Relaxed structures from a DFT study of an ordered monolayer of the phosphonic acid C18H39O3P (R-PO(OH)2 → RPO3H* + ½ H2, R = octadecyl) on bare Ta(110)

They can include metastable forms, forms that only their symmetry keeps from distorting, and reference structures, such as a clean host or a free molecule. Many lattices were held, and may come from another functional. Learned potentials proposed many of the starting structures, and made any amorphous part.

A slab (36 C, 76 H, 6 O, 2 P and 28 Ta atoms), relaxed in rev-vdW-DF2 with the first 14 atoms held:
148
Lattice="8.5572 8.0679 0 -3.8032 2.6893 0 0 0 54" pbc="T T F"
Ta -1.902 1.345 1
Ta 0.951 1.345 1
Ta 0 4.034 1
Ta 2.852 4.034 1
Ta 1.902 6.723 1
Ta 4.754 6.723 1
Ta 3.803 9.412 1
Ta 0 0 3.329
Ta -0.951 2.689 3.329
Ta 1.902 2.689 3.329
Ta 0.951 5.379 3.329
Ta 3.803 5.379 3.329
Ta 2.852 8.068 3.329
Ta 5.705 8.068 3.329
Ta 0.959 1.34 5.64
Ta -1.904 1.351 5.585
Ta 2.854 4.036 5.605
Ta 0.003 4.042 5.689
Ta 1.902 6.747 5.685
Ta 4.745 6.725 5.696
Ta 3.783 9.393 5.672
Ta 1.924 2.69 7.845
Ta -1.012 2.635 7.904
Ta 3.698 5.346 7.898
Ta 5.785 8.151 7.902
Ta 4.833 10.679 7.858
Ta 0.849 5.493 8.057
Ta 2.824 8.091 8.056
O 0.505 2.701 9.565
O 5.971 6.827 9.727
O 3.429 6.635 9.769
O 0.573 5.167 10.269
P 4.703 6.911 10.619
H 4.669 9.043 10.565
P 0.729 3.704 10.734
H 2.927 3.215 10.802
O 4.621 8.346 11.3
O 2.136 3.435 11.394
H -1.444 3.361 11.503
H 4.952 4.761 11.455
H -0.204 1.145 11.783
C -0.46 3.291 12.005
C 4.844 5.74 11.964
H 2.722 5.658 12.391
H 5.807 5.946 12.466
C -0.259 1.892 12.599
H -0.439 4.07 12.786
C 3.67 5.707 12.953
H 6.205 9.597 12.977
H 0.705 1.852 13.138
H 0.14 6.283 13.245
C -1.403 1.536 13.544
H 3.646 6.639 13.547
H 7.452 7.459 13.484
C 3.77 4.487 13.874
H 1.637 4.214 14.068
C 7.334 8.259 14.243
H -1.504 2.331 14.31
H 4.661 4.578 14.523
H 5.229 7.902 14.57
C 2.525 4.246 14.728
H -1.03 4.791 14.828
H 8.276 8.264 14.826
C 6.163 7.932 15.165
H 2.664 8.477 15.222
H 2.364 5.099 15.417
C 2.606 2.944 15.528
H 0.471 2.62 15.721
C 6.323 6.624 15.936
H 6.027 8.763 15.887
H -0.305 5.657 16.183
H 4.206 6.297 16.235
C 1.367 2.645 16.373
H -2.166 3.186 16.425
H 3.446 9.352 16.542
C 5.131 6.325 16.843
H 1.611 6.87 16.918
H 1.197 3.475 17.087
C -2.327 4.016 17.142
H -0.65 0.977 17.374
C 5.263 5.021 17.626
H 4.994 7.165 17.553
H -1.422 4.039 17.78
H 3.137 4.708 17.884
C 0.257 1.013 18.009
H 5.303 9.625 18.073
H 2.375 7.743 18.249
C 4.052 4.727 18.509
H 0.518 5.27 18.57
H 0.09 1.844 18.723
C 5.143 10.459 18.786
H 6.825 7.416 19.041
H 3.907 5.563 19.222
C 0.363 6.105 19.283
H -2.502 2.426 19.413
H 2.038 3.093 19.52
C 7.737 7.456 19.667
H 4.231 8.002 19.741
H 1.271 6.129 19.917
C 2.946 3.118 20.154
H -0.583 3.661 20.222
H 7.576 8.292 20.378
C 4.072 8.839 20.45
H 5.751 5.814 20.709
H 2.792 3.954 20.864
C -0.739 4.498 20.932
H 4.985 8.878 21.075
H 0.936 1.485 21.177
C 2.863 8.53 21.333
H 3.131 6.382 21.387
H 0.169 4.527 21.564
C -1.956 4.202 21.807
H -1.69 2.055 21.879
H 6.514 6.673 22.05
C 2.989 7.216 22.104
H 0.863 6.908 22.381
H 1.694 2.35 22.516
C -1.837 2.894 22.589
H 3.907 7.237 22.722
H 8.398 7.965 22.851
H 2.024 4.765 23.029
C 1.784 6.916 22.996
H -0.922 2.921 23.212
C -3.048 2.603 23.474
H 5.76 8.522 23.532
H 1.652 7.742 23.722
C 1.903 5.594 23.755
H -0.221 5.292 24.057
H 0.615 0.748 24.189
C 5.622 9.357 24.248
H 2.829 5.6 24.36
H 3.498 9.064 24.506
H 0.962 3.156 24.687
C 0.708 5.301 24.661
H 6.537 9.374 24.871
C 4.409 9.07 25.132
H 4.655 6.903 25.204
C 0.833 3.978 25.417
H 0.586 6.128 25.388
H -1.303 3.651 25.733
H 4.277 9.903 25.848
C 4.519 7.751 25.896
H 1.758 3.99 26.023
C -0.367 3.68 26.316
H 3.618 7.552 26.497
H 5.385 7.759 26.578
H -0.259 2.711 26.828
H -0.485 4.456 27.09
